Relaxed structures: R-3m SrSn2As2(0001) on Fm-3m TiN(100)

3 cells of SrSn2As2(0001) on 5 of TiN(100), with [1-210] along [001]; the film is strained by +0.1% and −3.7% in the plane and +2.2% along its normal. The learned potential PET-MAD placed the film on the substrate, for up to three pairs of terminations. DFT then relaxed up to 6 Å on each side of the interface, with the rest of the substrate held and the rest of the film rigid, and the same atoms of each slab alone.

The interface (12 As, 30 N, 12 Sn, 6 Sr and 30 Ti atoms), relaxed in r2SCAN+rVV10:
90
Lattice="2.9929 2.9929 0 -8.9787 5.9858 0 0 0 43.2" pbc="T T F"
N -2.991 2.993 6.908
N 0.001 2.993 6.908
N -8.977 5.985 6.908
N -5.984 5.985 6.908
N -2.992 5.985 6.908
Ti -1.496 1.494 7.091
Ti -4.489 4.487 7.091
Ti -1.496 4.487 7.091
Ti -7.482 7.48 7.091
Ti -4.489 7.48 7.091
N -1.497 1.495 9.072
Ti -2.995 2.991 9.092
Ti -0.002 2.991 9.092
Ti 2.991 2.991 9.092
N -4.49 4.488 9.072
N -1.497 4.488 9.072
Ti -5.988 5.984 9.092
Ti -2.995 5.984 9.092
N -7.482 7.48 9.072
N -4.49 7.48 9.072
Ti -1.499 1.496 11.172
Ti 1.494 1.496 11.172
N -2.993 2.992 11.201
N 0 2.992 11.201
N 2.992 2.992 11.201
Ti -4.492 4.489 11.172
Ti -1.499 4.489 11.172
N -5.986 5.984 11.201
N -2.993 5.984 11.201
Ti -4.492 7.482 11.172
N -1.5 1.497 13.286
N 1.492 1.497 13.279
Ti -2.998 2.995 13.327
Ti -0.003 2.993 13.331
Ti 2.99 2.993 13.325
N -4.493 4.491 13.269
N -1.5 4.489 13.283
Ti -5.99 5.987 13.315
Ti -2.996 5.986 13.316
N -4.494 7.483 13.266
N -0.011 0.007 15.438
Ti -1.505 1.501 15.42
Ti 1.476 1.512 15.398
N -2.994 2.99 15.432
N -0.007 2.996 15.44
Ti -4.489 4.484 15.376
Ti -1.486 4.475 15.409
N -5.994 5.99 15.416
N -2.995 5.984 15.415
Ti -4.501 7.49 15.37
Ti -5.995 5.99 17.388
Ti -3.005 5.994 17.39
Ti -5.98 8.966 17.445
Ti -3.018 3.014 17.461
Ti 0.001 2.987 17.486
N -4.515 4.511 17.509
N -1.515 4.503 17.548
N -7.478 7.474 17.546
N -4.481 7.469 17.497
N -1.506 1.501 17.558
Sn -3.705 3.697 20.429
Sn -4.948 7.971 20.45
Sn 0.198 2.814 20.552
As -3.15 6.124 21.651
As -2.112 2.127 21.956
As -7.163 7.176 21.969
Sr -5.441 5.437 23.817
Sr -1.473 4.474 23.877
Sr -0.462 0.469 23.952
As 0.224 2.772 25.866
As -3.767 3.77 25.866
As -4.764 7.76 25.866
Sn -2.101 2.103 27.254
Sn -3.099 6.094 27.254
Sn -7.09 7.091 27.254
Sn -0.429 0.433 29.552
Sn -1.426 4.424 29.552
Sn -5.417 5.421 29.552
As 0.238 2.759 30.938
As -3.752 3.756 30.938
As -4.75 7.747 30.938
Sr -2.075 2.077 32.951
Sr -3.073 6.067 32.951
Sr -7.063 7.065 32.951
As -0.393 0.397 34.908
As -1.39 4.388 34.908
As -5.381 5.385 34.908
Sn 0.287 2.708 36.324
Sn -3.704 3.706 36.324
Sn -4.701 7.696 36.324

The strained slab of R-3m SrSn2As2(0001) alone (12 As, 12 Sn and 6 Sr atoms), relaxed in r2SCAN+rVV10:
30
Lattice="2.9929 2.9929 0 -8.9787 5.9858 0 0 0 30.24" pbc="T T F"
Sn 0.137 2.845 7.166
Sn -3.853 3.842 7.166
Sn -4.851 7.833 7.166
As -2.18 2.17 8.594
As -3.178 6.16 8.594
As -7.168 7.158 8.594
Sr -0.5 0.489 10.598
Sr -1.498 4.479 10.598
Sr -5.489 5.477 10.597
As 0.188 2.793 12.583
As -3.802 3.791 12.583
As -4.8 7.781 12.583
Sn -2.137 2.124 13.97
Sn -3.135 6.115 13.97
Sn -7.125 7.112 13.97
Sn -0.464 0.454 16.269
Sn -1.462 4.444 16.269
Sn -5.452 5.442 16.269
As 0.202 2.78 17.655
As -3.788 3.777 17.655
As -4.786 7.768 17.655
Sr -2.111 2.098 19.668
Sr -3.108 6.088 19.668
Sr -7.099 7.086 19.668
As -0.428 0.418 21.624
As -1.426 4.408 21.624
As -5.417 5.406 21.624
Sn 0.251 2.729 23.04
Sn -3.739 3.727 23.04
Sn -4.737 7.717 23.04
